Relaxed structures from a DFT study of cleavage through a sheet of interstitial N in the (111) plane of Rh (Fm-3m); 4.0 N per nm² or 1 per 4 primitive cells of the plane, neutral cell, cut between atomic planes 2.19 Å apart

They can include metastable forms, forms that only their symmetry keeps from distorting, and reference structures, such as a clean host or a free molecule. Many lattices were held, and may come from another functional. Learned potentials proposed many of the starting structures, and made any amorphous part.

A slab (1 N and 28 Rh atoms), relaxed in r2SCAN with the first 4 atoms held:
29
Lattice="5.3743 0 0 2.6871 4.6543 0 0 0 25.7" pbc="T T F"
Rh 1.344 0.776 12.832
Rh 4.031 0.776 12.832
Rh 2.688 3.103 12.832
Rh 5.375 3.103 12.832
Rh 1.344 0.775 6.296
Rh 4.032 0.775 6.296
Rh 2.688 3.103 6.296
Rh 5.375 3.103 6.302
Rh 2.688 1.551 8.439
Rh 5.375 1.552 8.444
Rh 4.032 3.878 8.444
Rh 6.718 3.878 8.444
Rh 0.001 0 10.617
Rh 1.344 2.327 10.624
Rh 4.032 2.327 10.624
Rh 5.375 4.654 10.624
Rh 2.688 1.551 15.045
Rh 5.375 1.552 15.034
Rh 4.033 3.878 15.034
Rh 6.718 3.878 15.034
Rh 0.001 0 17.226
Rh 4.033 2.328 17.202
Rh 6.717 2.328 17.202
Rh 5.375 4.652 17.202
Rh 5.375 3.103 19.349
Rh 1.309 0.755 19.488
Rh 4.067 0.755 19.488
Rh 2.688 3.144 19.488
N 2.688 1.551 20.52

A slab (1 N and 28 Rh atoms), relaxed in r2SCAN with the first 4 atoms held:
29
Lattice="5.3743 0 0 2.6871 4.6543 0 0 0 25.7" pbc="T T F"
Rh 1.343 0.775 12.832
Rh 4.03 0.775 12.832
Rh 2.687 3.102 12.832
Rh 5.374 3.102 12.832
Rh 1.343 0.776 6.301
Rh 4.03 0.775 6.303
Rh 2.686 3.102 6.301
Rh 5.374 3.102 6.301
Rh 2.688 1.55 8.445
Rh 5.372 1.55 8.445
Rh 4.03 3.878 8.445
Rh 6.717 3.88 8.445
Rh 1.343 2.327 10.616
Rh 4.03 2.328 10.625
Rh 2.688 4.653 10.625
Rh 5.373 4.653 10.625
Rh 2.684 1.552 15.029
Rh 5.376 1.552 15.029
Rh 6.717 3.875 15.029
Rh 4.03 3.878 15.059
Rh 2.69 0.002 17.225
Rh 5.371 0.002 17.225
Rh 1.343 2.327 17.172
Rh 4.03 2.323 17.225
Rh 4.03 0.775 19.342
Rh 1.343 0.74 19.464
Rh 2.717 3.12 19.464
Rh 5.343 3.12 19.464
N 1.343 2.327 20.497

A periodic cell of the crystal with a sheet of the guest (Rh28N), relaxed in r2SCAN:
{"group": "R3m", "cell": {"a": 5.374, "c": 47.123}, "sites": [["N", "3a", 0, 0, 0.8387], ["Rh", "3a", 0, 0, 0.0928], ["Rh", "3a", 0, 0, 0.2389], ["Rh", "3a", 0, 0, 0.3771], ["Rh", "3a", 0, 0, 0.5213], ["Rh", "3a", 0, 0, 0.6646], ["Rh", "3a", 0, 0, 0.7999], ["Rh", "3a", 0, 0, 0.9511], ["Rh", "9b", 0.001, 0.5005, 0.6644], ["Rh", "9b", 0.0014, 0.5007, 0.2378], ["Rh", "9b", 0.0068, 0.5034, 0.0905], ["Rh", "9b", 0.1668, 0.3336, 0.1399], ["Rh", "9b", 0.1671, 0.3341, 0.7114], ["Rh", "9b", 0.1672, 0.3345, 0.2845], ["Rh", "9b", 0.1768, 0.3535, 0.8579]]}

A periodic cell of the crystal with a sheet of the guest (Rh28N), relaxed in r2SCAN:
{"group": "R-3m", "cell": {"a": 5.374, "c": 46.794}, "sites": [["N", "3a", 0, 0, 0], ["Rh", "3b", 0, 0, 0.5], ["Rh", "6c", 0, 0, 0.0735], ["Rh", "6c", 0, 0, 0.2137], ["Rh", "6c", 0, 0, 0.3583], ["Rh", "9d", 0, 0.5, 0.5], ["Rh", "18h", 0.0002, 0.5001, 0.2136], ["Rh", "18h", 0.0018, 0.5009, 0.0727], ["Rh", "18h", 0.0107, 0.5053, 0.3592]]}
